Relaxed surfaces of OsGaAl2ReSi (C2)

Miller indices refer to the conventional cell with roughly a = 4.6 Å, b = 8.0 Å, c = 4.9 Å, beta = 118.1°. A slab's termination, or an adsorbate's site, needn't be the most stable one. Unless it was free, the lattice is the bulk crystal's, which may come from another functional.

A (001) slab (8 Al, 4 Ga, 4 Os, 4 Re and 4 Si atoms), relaxed in r2SCAN with the first 12 atoms held:
24
Lattice="4.6379 0 0 -2.3189 4.0203 0 0 0 29.9066" pbc="T T F"
Ga -0.064 1.335 11.656
Al 2.255 2.67 11.656
Os -0.064 3.998 11.656
Al 1.063 0.651 13.854
Re 3.382 2.007 13.854
Si 1.063 3.346 13.854
Ga 2.191 1.335 16.052
Al -0.128 2.67 16.052
Os 2.191 3.998 16.052
Al 3.318 0.651 18.25
Re 0.999 2.007 18.25
Si -1.32 3.346 18.25
Ga 2.315 1.311 7.083
Al 0.018 2.636 7.197
Os -2.28 3.969 7.41
Al 3.427 0.669 9.438
Re 1.134 2.01 9.481
Si -1.181 3.323 9.454
Os -0.196 4 20.421
Ga -0.179 1.327 20.474
Al 2.123 2.679 20.466
Re 3.259 1.99 22.596
Al 0.945 0.65 22.743
Si 0.84 3.385 22.664

A (10-1) slab (12 Al, 6 Ga, 6 Os, 6 Re and 6 Si atoms), relaxed in r2SCAN:
36
Lattice="5.0006 0 0 0 8.0405 0 0 0 24.7133" pbc="T T F"
Ga 4.887 2.518 6.907
Al 2.526 7.378 7.147
Al 4.908 5.574 7.228
Si 2.598 4.474 7.297
Os 0.043 0.063 7.447
Re 2.401 2.003 7.356
Al 1.309 3.352 9.222
Si 1.42 0.704 9.325
Al 3.919 1.399 9.29
Re 1.401 5.996 9.275
Ga 3.876 6.737 9.307
Os 3.869 4.055 9.365
Os 2.793 0.04 11.328
Ga 2.761 2.718 11.316
Si 0.293 4.713 11.334
Al 2.789 5.388 11.334
Al 0.306 7.388 11.339
Re 0.28 2.027 11.351
Si 4.182 0.693 13.38
Al 1.686 1.367 13.379
Al 4.17 3.368 13.374
Os 1.683 4.06 13.385
Re 4.196 6.047 13.362
Ga 1.714 6.738 13.397
Os 0.607 0.034 15.349
Re 3.074 1.975 15.438
Ga 0.6 2.717 15.406
Si 3.055 4.724 15.388
Al 0.557 5.42 15.424
Al 3.167 7.372 15.492
Os 4.432 4.083 17.266
Si 1.877 0.454 17.417
Re 2.074 6.023 17.357
Al 4.568 1.553 17.485
Al 1.95 3.358 17.567
Ga 4.589 6.538 17.806

A (11-1) slab (8 Al, 4 Ga, 4 Os, 4 Re and 4 Si atoms), relaxed in r2SCAN with the first 10 atoms held:
24
Lattice="4.6411 0 0 -1.1907 4.8567 0 0 0 28.7601" pbc="T T F"
Al 3.412 4.008 11.81
Os 3.425 1.437 12.114
Re 1.104 3.442 13.015
Ga 1.118 0.871 13.319
Si 3.423 2.873 14.227
Al 3.433 0.301 14.533
Al 1.088 2.301 15.446
Os -0.09 4.586 15.75
Re 3.422 1.735 16.651
Ga 2.244 4.02 16.955
Al 3.481 3.422 7.4
Al 2.159 0.879 8.108
Os 1.157 3.212 8.52
Re -0.016 0.242 9.422
Ga 3.466 2.499 9.711
Si 1.096 4.602 10.577
Al 1.123 2.015 10.882
Si 1.105 1.16 17.881
Al -0.077 3.423 18.215
Al 3.446 0.681 19.056
Os 2.219 2.902 19.288
Re -0.118 4.824 20.324
Ga 0.194 2.317 20.831
Si 2.203 4.413 21.224

A (110) slab (8 Al, 4 Ga, 4 Os, 4 Re and 4 Si atoms), relaxed in r2SCAN with the first 10 atoms held:
24
Lattice="4.6411 0 0 1.1266 4.8105 0 0 0 28.8933" pbc="T T F"
Al 2.306 2.721 11.845
Re 1.168 0.45 12.148
Os 4.616 3.267 13.074
Si 3.487 0.994 13.372
Ga 2.308 3.807 14.29
Al 1.153 1.541 14.603
Al 4.624 4.352 15.517
Re 3.486 2.081 15.819
Os 1.165 0.087 16.746
Si 1.164 2.625 17.044
Al 2.324 3.366 7.392
Al 4.488 1.108 8.059
Re 4.658 3.619 8.535
Os 2.295 1.652 9.453
Si 2.285 4.251 9.717
Ga 4.623 2.136 10.596
Al 4.601 4.698 10.921
Ga 3.498 0.607 17.97
Al 3.47 3.149 18.262
Al 1.18 1.144 19.14
Re 1.162 3.684 19.465
Os 3.455 1.748 20.43
Si 3.578 4.226 20.606
Ga 1.098 1.894 21.574
